Relaxed structures: amorphous Ca0.5Ta0.5O1.5N0.17 on 4H-SiC

The learned potential PET-MAD made the insulator by melting and quenching. DFT then relaxed each cell, the stacks only partly.

A periodic stack with two interfaces, and hydrogen caps where the channel is cut (C120Ca18H24N8O63Si120Ta18), relaxed in r2SCAN:
371
Lattice="9.2284 5.328 0 -9.2284 5.328 0 0 0 46.7222" pbc="T T T"
Si -1.514 2.642 0.05
Si -4.595 2.659 0.013
Si 1.549 7.973 0.016
Si 3.07 5.31 0.068
Si 6.155 5.314 0.06
C -3.078 7.08 0.541
C 0 1.75 0.617
C -4.598 4.435 0.577
C -1.502 4.424 0.607
C 1.563 4.398 0.642
C 4.617 4.436 0.631
C -6.149 7.083 0.613
C 0.009 7.088 0.585
C 3.09 7.103 0.636
C 6.158 7.099 0.637
C -1.537 9.743 0.646
C 1.543 9.763 0.565
Si -3.077 1.777 2.527
Si 0.003 1.772 2.508
Si -7.69 4.442 2.491
Si -4.61 4.443 2.491
Si -1.531 4.439 2.502
Si 1.543 4.426 2.511
Si 4.612 4.434 2.518
Si -6.152 7.1 2.488
Si -3.078 7.096 2.474
Si -0.001 7.102 2.494
Si 3.08 7.106 2.528
Si -1.536 9.759 2.521
C -1.538 0.888 3.142
C 1.538 0.888 3.142
C -6.152 3.552 3.142
C -3.076 3.552 3.142
C 0 3.552 3.142
C 3.076 3.552 3.142
C 6.152 3.552 3.142
C -4.614 6.216 3.142
C -1.538 6.216 3.142
C 1.538 6.216 3.142
C 4.614 6.216 3.142
C 0 8.88 3.142
Si -1.538 0.888 5.036
Si 1.538 0.888 5.036
Si -6.152 3.552 5.036
Si -3.076 3.552 5.036
Si 0 3.552 5.036
Si 3.076 3.552 5.036
Si 6.152 3.552 5.036
Si -4.614 6.216 5.036
Si -1.538 6.216 5.036
Si 1.538 6.216 5.036
Si 4.614 6.216 5.036
Si 0 8.88 5.036
C -3.076 1.776 5.666
C 0 1.776 5.666
C 3.076 1.776 5.666
C -7.69 4.44 5.666
C -4.614 4.44 5.666
C -1.538 4.44 5.666
C 1.538 4.44 5.666
C 4.614 4.44 5.666
C 7.69 4.44 5.666
C -3.076 7.104 5.666
C 0 7.104 5.666
C 3.076 7.104 5.666
Si -3.076 1.776 7.554
Si 0 1.776 7.554
Si 3.076 1.776 7.554
Si -7.69 4.44 7.554
Si -4.614 4.44 7.554
Si -1.538 4.44 7.554
Si 1.538 4.44 7.554
Si 4.614 4.44 7.554
Si 7.69 4.44 7.554
Si -3.076 7.104 7.554
Si 0 7.104 7.554
Si 3.076 7.104 7.554
C 0 0 8.178
C -4.614 2.664 8.178
C -1.538 2.664 8.178
C 1.538 2.664 8.178
C 4.614 2.664 8.178
C -6.152 5.328 8.178
C -3.076 5.328 8.178
C 0 5.328 8.178
C 3.076 5.328 8.178
C 6.152 5.328 8.178
C -1.538 7.992 8.178
C 1.538 7.992 8.178
Si 0 0 10.071
Si -4.614 2.664 10.071
Si -1.538 2.664 10.071
Si 1.538 2.664 10.071
Si 4.614 2.664 10.071
Si -6.152 5.328 10.071
Si -3.076 5.328 10.071
Si 0 5.328 10.071
Si 3.076 5.328 10.071
Si 6.152 5.328 10.071
Si -1.538 7.992 10.071
Si 1.538 7.992 10.071
C -3.076 1.776 10.702
C 0 1.776 10.702
C 3.076 1.776 10.702
C -7.69 4.44 10.702
C -4.614 4.44 10.702
C -1.538 4.44 10.702
C 1.538 4.44 10.702
C 4.614 4.44 10.702
C 7.69 4.44 10.702
C -3.076 7.104 10.702
C 0 7.104 10.702
C 3.076 7.104 10.702
H -3.076 1.776 11.772
H 0 1.776 11.772
H 3.076 1.776 11.772
H -7.69 4.44 11.772
H -4.614 4.44 11.772
H -1.538 4.44 11.772
H 1.538 4.44 11.772
H 4.614 4.44 11.772
H 7.69 4.44 11.772
H -3.076 7.104 11.772
H 0 7.104 11.772
H 3.076 7.104 11.772
H -3.076 1.776 15.632
H 0 1.776 15.632
H 3.076 1.776 15.632
H -7.69 4.44 15.632
H -4.614 4.44 15.632
H -1.538 4.44 15.632
H 1.538 4.44 15.632
H 4.614 4.44 15.632
H 7.69 4.44 15.632
H -3.076 7.104 15.632
H 0 7.104 15.632
H 3.076 7.104 15.632
C -3.076 1.776 16.702
C 0 1.776 16.702
C 3.076 1.776 16.702
C -7.69 4.44 16.702
C -4.614 4.44 16.702
C -1.538 4.44 16.702
C 1.538 4.44 16.702
C 4.614 4.44 16.702
C 7.69 4.44 16.702
C -3.076 7.104 16.702
C 0 7.104 16.702
C 3.076 7.104 16.702
Si 0 0 17.333
Si -4.614 2.664 17.333
Si -1.538 2.664 17.333
Si 1.538 2.664 17.333
Si 4.614 2.664 17.333
Si -6.152 5.328 17.333
Si -3.076 5.328 17.333
Si 0 5.328 17.333
Si 3.076 5.328 17.333
Si 6.152 5.328 17.333
Si -1.538 7.992 17.333
Si 1.538 7.992 17.333
C 0 0 19.227
C -4.614 2.664 19.227
C -1.538 2.664 19.227
C 1.538 2.664 19.227
C 4.614 2.664 19.227
C -6.152 5.328 19.227
C -3.076 5.328 19.227
C 0 5.328 19.227
C 3.076 5.328 19.227
C 6.152 5.328 19.227
C -1.538 7.992 19.227
C 1.538 7.992 19.227
Si -3.076 1.776 19.85
Si 0 1.776 19.85
Si 3.076 1.776 19.85
Si -7.69 4.44 19.85
Si -4.614 4.44 19.85
Si -1.538 4.44 19.85
Si 1.538 4.44 19.85
Si 4.614 4.44 19.85
Si 7.69 4.44 19.85
Si -3.076 7.104 19.85
Si 0 7.104 19.85
Si 3.076 7.104 19.85
C -3.076 1.776 21.738
C 0 1.776 21.738
C 3.076 1.776 21.738
C -7.69 4.44 21.738
C -4.614 4.44 21.738
C -1.538 4.44 21.738
C 1.538 4.44 21.738
C 4.614 4.44 21.738
C 7.69 4.44 21.738
C -3.076 7.104 21.738
C 0 7.104 21.738
C 3.076 7.104 21.738
Si -1.538 0.888 22.369
Si 1.538 0.888 22.369
Si -6.152 3.552 22.369
Si -3.076 3.552 22.369
Si 0 3.552 22.369
Si 3.076 3.552 22.369
Si 6.152 3.552 22.369
Si -4.614 6.216 22.369
Si -1.538 6.216 22.369
Si 1.538 6.216 22.369
Si 4.614 6.216 22.369
Si 0 8.88 22.369
C -1.538 0.888 24.262
C 1.538 0.888 24.262
C -6.152 3.552 24.262
C -3.076 3.552 24.262
C 0 3.552 24.262
C 3.076 3.552 24.262
C 6.152 3.552 24.262
C -4.614 6.216 24.262
C -1.538 6.216 24.262
C 1.538 6.216 24.262
C 4.614 6.216 24.262
C 0 8.88 24.262
Si -3.074 1.778 24.873
Si 0.007 1.772 24.887
Si 3.076 1.78 24.92
Si -4.618 4.447 24.868
Si -1.538 4.436 24.862
Si 1.549 4.444 24.92
Si 4.614 4.445 24.919
Si 7.684 4.443 24.921
Si -3.086 7.105 24.916
Si -0.008 7.103 24.882
Si 3.066 7.106 24.885
Si 1.538 9.766 24.918
C -3.08 1.806 26.742
C -1.535 4.431 26.729
C -4.628 4.467 26.732
C 0.013 1.773 26.775
C 3.067 1.794 26.828
C 4.615 4.474 26.821
C -0.043 7.1 26.758
C 3.043 7.136 26.766
C 1.559 4.467 26.862
C 7.667 4.457 26.866
C -3.111 7.104 26.85
C 1.528 9.763 26.854
Si -4.632 2.702 27.296
Si -3.075 5.284 27.345
Si -0.006 0.013 27.433
Si -1.528 2.662 27.352
Si 1.535 2.675 27.449
Si -0.027 5.323 27.367
Si -1.569 7.983 27.44
Si 1.479 7.958 27.421
Si 4.578 2.718 27.512
Si -6.137 5.338 27.464
Si 3.118 5.411 27.487
Si 6.122 5.406 27.467
O -4.638 2.713 28.915
O -3.02 5.04 28.995
O -0.175 5.342 29.014
O 0 0.128 29.131
N -1.371 2.666 29.079
O 1.456 2.651 29.123
O -6.037 5.309 29.083
O 3.286 5.62 29.114
O 6.074 5.642 29.095
O 1.235 7.813 29.063
O -1.543 7.917 29.103
O 4.508 2.795 29.153
Ta -0.003 1.776 30.257
Ca -4.394 6.277 30.27
Ta -0.182 6.888 30.273
Ta -1.992 4.019 30.366
Ta 4.708 6.848 30.399
Ca 2.874 4.006 30.544
Ca 1.877 9.52 30.51
Ca 7.121 4.398 30.631
O -1.747 5.934 31.174
N -3.201 2.881 31.319
O 3.271 7.616 31.335
O 1.576 1.115 31.399
O -0.411 3.396 31.361
O 4.892 5.24 31.443
O -0.098 8.423 31.356
O 1.105 6.027 31.457
O -1.145 0.944 31.586
O -5.008 5.798 32.449
O 3.086 3.125 32.802
Ta 1.636 7.312 32.871
Ta -6.573 6.678 32.96
O 2.075 9.166 33.027
Ta -1.571 2.332 33.147
Ca -4.711 3.584 33.284
Ca -1.846 6.271 33.569
Ca 4.497 4.984 33.667
O -2.274 4.007 33.762
O 2.949 6.599 33.937
O 0.068 2.389 33.956
O 0.156 7.351 34.001
O -3.303 8.435 33.955
N 6.625 6.456 34.258
O -7.002 6.113 34.681
Ca 0.929 9.496 35.022
O -4.874 3.424 35.555
Ta -3.602 8.042 35.718
O -2.893 6.339 35.766
Ca 1.092 2.186 35.937
O -0.411 0.362 36.068
Ta 6.949 5.928 36.101
O 3.862 2.949 36.167
O 4.643 5.897 36.342
O 1.717 7.843 36.522
Ca -2.355 4.37 36.614
O 6.552 4.046 36.72
Ta 3.696 7.498 36.69
O -0.214 5.215 36.908
N -2.378 2.074 37.294
Ta 0.77 6.566 37.697
O 2.408 5.897 38.228
O -4.953 2.862 38.298
Ca 4.042 4.281 38.268
O -0.122 7.481 38.999
Ta -2.91 2.329 39.17
O 2.978 2.532 39.16
N -2.56 4.197 39.433
O -1.629 1.403 40.112
O 5.532 4.617 40.076
O 4.922 7.185 40.498
Ca -5.833 3.507 40.625
Ca -1.654 8.782 40.673
Ta 2.645 1.935 40.882
O -6.911 5.43 41.128
Ta -2.51 4.88 41.22
O -2.025 6.633 41.521
O 1.272 2.834 41.723
Ta 5.328 5.647 41.678
Ca -0.602 1.702 42.089
O 3.981 2.34 42.072
O -4.068 4.471 42.179
O -1.467 3.966 42.492
O -0.485 9.957 42.515
O 6.246 4.168 42.563
O 3.702 5.654 42.634
O 2.626 8.097 42.59
O 6.385 6.913 42.723
Ca -7.663 4.598 43.567
Ca 2.745 3.64 43.717
Ca -0.971 6.196 43.703
Ca -4.546 6.362 43.764
Ta -2.925 3.367 43.974
Ta 7.512 4.393 44.061
Ta 3.182 7.085 44.056
N -2.939 5.028 44.892
N 4.671 7.944 44.911
N -1.536 8.07 44.908
O 1.48 2.537 45.05
O -6.104 5.315 45.003
O -1.663 2.593 45.094
O 4.478 2.766 45.051
O 9.067 5.249 45.054
O 0.21 5.26 45.086
O 6.247 5.328 45.14
O 3.041 5.446 45.128
O 1.723 7.919 45.051
Si 1.54 2.617 46.641
Si -6.137 5.338 46.632
Si 4.582 2.67 46.659
Si -3.031 5.284 46.652
Si 0.069 5.284 46.678
Si 9.207 5.315 46.717
Si -1.537 7.976 46.663

A periodic stack with two interfaces, and hydrogen caps where the channel is cut (C120Ca18H24N8O63Si120Ta18), relaxed in r2SCAN:
371
Lattice="9.2284 5.328 0 -9.2284 5.328 0 0 0 47.7664" pbc="T T T"
Si 3.066 5.273 0.041
Si 1.573 8.035 0.031
Si 1.533 2.651 0.061
Si 4.631 2.682 0.093
Si -6.176 5.369 0.064
C -1.55 4.475 0.533
C -3.083 1.786 0.58
C -0.012 1.755 0.597
C -7.697 4.464 0.65
C -4.628 4.453 0.611
C -3.057 7.119 0.644
C 0.054 7.094 0.608
C 3.091 7.087 0.584
C -1.559 9.736 0.595
C 3.081 1.795 0.666
C 1.53 4.42 0.66
C 4.617 4.448 0.657
Si -3.079 1.778 2.489
Si -0.005 1.768 2.499
Si 3.075 1.778 2.543
Si -7.696 4.446 2.526
Si -4.613 4.438 2.511
Si -1.541 4.449 2.478
Si 1.534 4.438 2.531
Si 4.618 4.442 2.531
Si -3.068 7.107 2.523
Si 0.011 7.101 2.504
Si 3.082 7.099 2.501
Si -1.544 9.76 2.492
C -1.538 0.888 3.142
C 1.538 0.888 3.142
C -6.152 3.552 3.142
C -3.076 3.552 3.142
C 0 3.552 3.142
C 3.076 3.552 3.142
C 6.152 3.552 3.142
C -4.614 6.216 3.142
C -1.538 6.216 3.142
C 1.538 6.216 3.142
C 4.614 6.216 3.142
C 0 8.88 3.142
Si -1.538 0.888 5.036
Si 1.538 0.888 5.036
Si -6.152 3.552 5.036
Si -3.076 3.552 5.036
Si 0 3.552 5.036
Si 3.076 3.552 5.036
Si 6.152 3.552 5.036
Si -4.614 6.216 5.036
Si -1.538 6.216 5.036
Si 1.538 6.216 5.036
Si 4.614 6.216 5.036
Si 0 8.88 5.036
C -3.076 1.776 5.666
C 0 1.776 5.666
C 3.076 1.776 5.666
C -7.69 4.44 5.666
C -4.614 4.44 5.666
C -1.538 4.44 5.666
C 1.538 4.44 5.666
C 4.614 4.44 5.666
C 7.69 4.44 5.666
C -3.076 7.104 5.666
C 0 7.104 5.666
C 3.076 7.104 5.666
Si -3.076 1.776 7.554
Si 0 1.776 7.554
Si 3.076 1.776 7.554
Si -7.69 4.44 7.554
Si -4.614 4.44 7.554
Si -1.538 4.44 7.554
Si 1.538 4.44 7.554
Si 4.614 4.44 7.554
Si 7.69 4.44 7.554
Si -3.076 7.104 7.554
Si 0 7.104 7.554
Si 3.076 7.104 7.554
C 0 0 8.178
C -4.614 2.664 8.178
C -1.538 2.664 8.178
C 1.538 2.664 8.178
C 4.614 2.664 8.178
C -6.152 5.328 8.178
C -3.076 5.328 8.178
C 0 5.328 8.178
C 3.076 5.328 8.178
C 6.152 5.328 8.178
C -1.538 7.992 8.178
C 1.538 7.992 8.178
Si 0 0 10.071
Si -4.614 2.664 10.071
Si -1.538 2.664 10.071
Si 1.538 2.664 10.071
Si 4.614 2.664 10.071
Si -6.152 5.328 10.071
Si -3.076 5.328 10.071
Si 0 5.328 10.071
Si 3.076 5.328 10.071
Si 6.152 5.328 10.071
Si -1.538 7.992 10.071
Si 1.538 7.992 10.071
C -3.076 1.776 10.702
C 0 1.776 10.702
C 3.076 1.776 10.702
C -7.69 4.44 10.702
C -4.614 4.44 10.702
C -1.538 4.44 10.702
C 1.538 4.44 10.702
C 4.614 4.44 10.702
C 7.69 4.44 10.702
C -3.076 7.104 10.702
C 0 7.104 10.702
C 3.076 7.104 10.702
H -3.076 1.776 11.772
H 0 1.776 11.772
H 3.076 1.776 11.772
H -7.69 4.44 11.772
H -4.614 4.44 11.772
H -1.538 4.44 11.772
H 1.538 4.44 11.772
H 4.614 4.44 11.772
H 7.69 4.44 11.772
H -3.076 7.104 11.772
H 0 7.104 11.772
H 3.076 7.104 11.772
H -3.076 1.776 15.632
H 0 1.776 15.632
H 3.076 1.776 15.632
H -7.69 4.44 15.632
H -4.614 4.44 15.632
H -1.538 4.44 15.632
H 1.538 4.44 15.632
H 4.614 4.44 15.632
H 7.69 4.44 15.632
H -3.076 7.104 15.632
H 0 7.104 15.632
H 3.076 7.104 15.632
C -3.076 1.776 16.702
C 0 1.776 16.702
C 3.076 1.776 16.702
C -7.69 4.44 16.702
C -4.614 4.44 16.702
C -1.538 4.44 16.702
C 1.538 4.44 16.702
C 4.614 4.44 16.702
C 7.69 4.44 16.702
C -3.076 7.104 16.702
C 0 7.104 16.702
C 3.076 7.104 16.702
Si 0 0 17.333
Si -4.614 2.664 17.333
Si -1.538 2.664 17.333
Si 1.538 2.664 17.333
Si 4.614 2.664 17.333
Si -6.152 5.328 17.333
Si -3.076 5.328 17.333
Si 0 5.328 17.333
Si 3.076 5.328 17.333
Si 6.152 5.328 17.333
Si -1.538 7.992 17.333
Si 1.538 7.992 17.333
C 0 0 19.227
C -4.614 2.664 19.227
C -1.538 2.664 19.227
C 1.538 2.664 19.227
C 4.614 2.664 19.227
C -6.152 5.328 19.227
C -3.076 5.328 19.227
C 0 5.328 19.227
C 3.076 5.328 19.227
C 6.152 5.328 19.227
C -1.538 7.992 19.227
C 1.538 7.992 19.227
Si -3.076 1.776 19.85
Si 0 1.776 19.85
Si 3.076 1.776 19.85
Si -7.69 4.44 19.85
Si -4.614 4.44 19.85
Si -1.538 4.44 19.85
Si 1.538 4.44 19.85
Si 4.614 4.44 19.85
Si 7.69 4.44 19.85
Si -3.076 7.104 19.85
Si 0 7.104 19.85
Si 3.076 7.104 19.85
C -3.076 1.776 21.738
C 0 1.776 21.738
C 3.076 1.776 21.738
C -7.69 4.44 21.738
C -4.614 4.44 21.738
C -1.538 4.44 21.738
C 1.538 4.44 21.738
C 4.614 4.44 21.738
C 7.69 4.44 21.738
C -3.076 7.104 21.738
C 0 7.104 21.738
C 3.076 7.104 21.738
Si -1.538 0.888 22.369
Si 1.538 0.888 22.369
Si -6.152 3.552 22.369
Si -3.076 3.552 22.369
Si 0 3.552 22.369
Si 3.076 3.552 22.369
Si 6.152 3.552 22.369
Si -4.614 6.216 22.369
Si -1.538 6.216 22.369
Si 1.538 6.216 22.369
Si 4.614 6.216 22.369
Si 0 8.88 22.369
C -1.538 0.888 24.262
C 1.538 0.888 24.262
C -6.152 3.552 24.262
C -3.076 3.552 24.262
C 0 3.552 24.262
C 3.076 3.552 24.262
C 6.152 3.552 24.262
C -4.614 6.216 24.262
C -1.538 6.216 24.262
C 1.538 6.216 24.262
C 4.614 6.216 24.262
C 0 8.88 24.262
Si -3.077 1.776 24.888
Si -0.001 1.773 24.892
Si 3.072 1.774 24.915
Si -7.689 4.443 24.881
Si -4.609 4.44 24.896
Si -1.536 4.435 24.895
Si 1.545 4.443 24.909
Si 4.615 4.441 24.92
Si -3.081 7.107 24.891
Si -0.002 7.092 24.883
Si 3.072 7.103 24.9
Si -1.538 9.763 24.881
C -0.009 1.769 26.793
C 3.058 1.765 26.815
C -7.694 4.443 26.755
C -4.592 4.438 26.778
C -1.531 4.427 26.797
C 1.561 4.444 26.811
C 4.629 4.444 26.831
C -3.085 7.114 26.785
C -0.012 7.073 26.768
C 3.056 7.113 26.789
C 6.15 7.102 26.767
C -1.529 9.755 26.771
Si 1.504 8.003 27.34
Si -1.554 2.648 27.395
Si 1.522 2.672 27.414
Si -6.14 5.288 27.444
Si -3.069 5.342 27.369
Si 0.022 5.295 27.441
Si 6.183 5.342 27.402
Si -1.538 7.98 27.358
Si 4.606 7.987 27.41
Si 0.009 10.643 27.372
Si 4.593 2.651 27.463
Si 3.097 5.351 27.49
O -6.119 5.159 29.033
O 6.359 5.42 29.046
O -2.918 5.458 29.036
O -1.433 7.909 29.046
O 4.598 7.949 29.018
O 1.303 8.091 28.983
O -0.084 10.564 29.048
O -1.567 2.574 29.075
O 1.38 2.723 29.06
O 3.174 5.444 29.11
O -4.676 7.949 29.083
N -0.059 5.209 29.197
Ta -1.46 6.142 30.194
Ca 4.786 4.386 30.306
Ta 0.057 8.921 30.308
Ta -1.576 1.037 30.4
Ca -6.215 6.786 30.353
Ca 2.938 7.351 30.353
Ca -3.483 3.725 30.451
Ta 0.469 3.646 30.597
O 2.507 3.574 31.091
O 7.921 4.626 31.205
O -0.266 7.279 31.249
N -0.072 1.965 31.304
O -1.408 4.577 31.309
O 1.533 9.281 31.377
O -2.986 6.879 31.541
O 6.247 6.93 31.461
O -5.2 3.516 31.887
O 0.815 4.479 32.453
O 3.331 6.003 32.497
O 4.42 3.402 32.838
Ta 2.701 4.321 32.836
O -6.337 6.191 32.804
Ta -6.511 4.373 32.977
Ta -3.468 7.345 33.272
Ca 4.947 7.357 33.39
Ca -0.955 5.223 33.641
Ca 0.445 1.506 33.654
O 0.91 9.64 33.858
O -3.247 5.625 34.013
N -2.011 8.275 33.957
O -5.643 3.732 34.503
O -0.962 3.148 34.594
O 2.253 3.552 34.617
O 0.311 6.822 34.739
Ta -0.321 8.502 34.788
O -0.809 0.542 35.333
O 5.784 6.946 35.381
Ca -4.344 4.991 35.803
O -4.699 7.337 35.767
Ta -1.878 2.3 35.985
Ta 2.889 2.679 36.175
N 1.859 1.146 36.397
O -0.302 8.928 36.68
O -2.622 3.846 36.912
Ta 0.195 0.311 36.991
N -0.87 1.721 37.72
O 2.773 3.839 37.757
O 0.692 10.205 38.729
Ca 0.098 8.124 38.875
Ca -1.833 3.609 38.962
Ta 2.032 4.625 39.354
O 1.698 6.447 39.53
O 0.413 3.784 39.698
Ca 0.336 1.319 39.936
O -1.69 2.028 40.701
O -2.098 5.24 40.68
O -1.264 7.98 40.742
N 3.039 4.306 40.915
O 2.083 1.548 41.319
O -4.118 7.277 41.286
Ta -2.204 6.773 41.713
Ta 3.444 2.621 41.824
Ca -0.404 4.169 41.901
Ca 2.818 6.654 41.901
Ta -2.467 1.646 42.355
O 4.964 6.527 42.503
O -0.843 6.132 42.941
O -2.162 3.237 43.171
O 7.779 5.747 43.29
O 2.455 8.21 43.578
O 2.292 5.524 43.741
O -3.037 7.291 43.696
N 3.42 2.756 43.798
O 0.543 3.466 43.799
O -5.024 5.136 43.923
Ta 2.099 3.92 44.739
Ca 0.593 6.996 44.673
Ca 4.447 6.137 44.789
Ta -4.425 6.709 44.79
Ca -0.106 1.577 44.868
Ca -1.643 4.57 44.928
Ca -1.865 9.434 44.906
Ta -6.046 3.802 45.051
N -4.759 2.799 45.944
O -1.522 2.699 46.093
O 0.229 5.26 46.061
O 6.026 5.308 46.101
O -3.315 5.579 46.081
O -1.329 7.753 46.109
O -0.12 10.479 46.1
O 1.574 2.664 46.169
O 3.035 5.045 46.164
O -6.193 5.462 46.159
O -4.576 7.971 46.214
O 1.716 8.255 46.153
Si -4.612 2.683 47.696
Si -1.545 2.667 47.711
Si 0.054 5.322 47.709
Si 6.136 5.326 47.733
Si -1.485 7.939 47.72
Si -0.032 10.609 47.721
Si -3.127 5.386 47.752
